Relaxed point defects in LaAgOSe (P4/nmm)

Each is one defect in a periodic cell, named by the atoms that it adds and removes. Nearby atoms may have rearranged, and its site needn't be the most stable one. Unless it was free, the lattice is the bulk crystal's, which may come from another functional.

One La vacancy (Ag16La15O16Se16), relaxed in r2SCAN:
63
Lattice="-8.2574 -8.2574 0 8.2574 -8.2574 0 0 24.7723 9.4202" pbc="T T T"
Ag -1.041 -11.361 0.027
Ag 3.105 -11.361 0.027
Ag -3.103 -9.298 0.027
Ag 5.168 -9.298 0.027
Ag -3.103 -5.152 0.027
Ag 5.168 -5.152 0.027
Ag -1.041 -3.09 0.027
Ag 3.105 -3.09 0.027
Ag 1.032 -13.427 0.089
Ag -5.169 -7.225 0.089
Ag 7.234 -7.225 0.089
Ag 1.032 -1.024 0.089
Se -1.015 -9.273 1.805
Se -1.015 -5.178 1.805
Se 3.08 -5.178 1.805
Se -5.139 -5.139 1.825
Se -1.054 -1.054 1.825
Se 3.119 -1.054 1.825
Se -5.178 -1.015 1.805
Se -1.054 3.119 1.825
La -3.097 -3.097 3.503
La 1.032 -3.04 3.533
La -7.225 1.032 3.528
La -3.04 1.032 3.533
La 5.105 1.032 3.533
La 1.032 5.105 3.533
La -3.097 5.161 3.503
O -3.124 3.12 4.691
O 5.188 3.12 4.691
O -5.137 5.134 4.691
O 7.202 5.134 4.691
O -1.056 5.188 4.691
O 3.12 5.188 4.691
O -3.069 7.202 4.691
O 1.032 7.23 4.717
O 5.134 7.202 4.691
O -1.027 9.29 4.717
O 3.091 9.29 4.717
O 1.032 11.349 4.717
O 1.032 -1.252 4.887
O -1.252 1.032 4.887
O 3.317 1.032 4.887
O 1.032 3.317 4.887
La -0.99 3.055 5.871
La 3.055 3.055 5.871
La -1.044 7.214 5.888
La 3.108 7.214 5.888
La -5.203 7.267 5.871
La 7.267 7.267 5.871
La -1.044 11.365 5.888
La 3.108 11.365 5.888
Se -3.097 13.418 7.617
Se 5.161 13.418 7.617
Se 1.032 17.547 7.622
Se 1.032 5.217 7.664
Se -3.04 9.29 7.664
Se 1.032 9.29 7.666
Se 5.105 9.29 7.664
Se 1.032 13.362 7.664
Ag 1.032 15.474 9.402
Ag -1.041 17.547 9.402
Ag 3.105 17.547 9.402
Ag 1.032 19.62 9.402
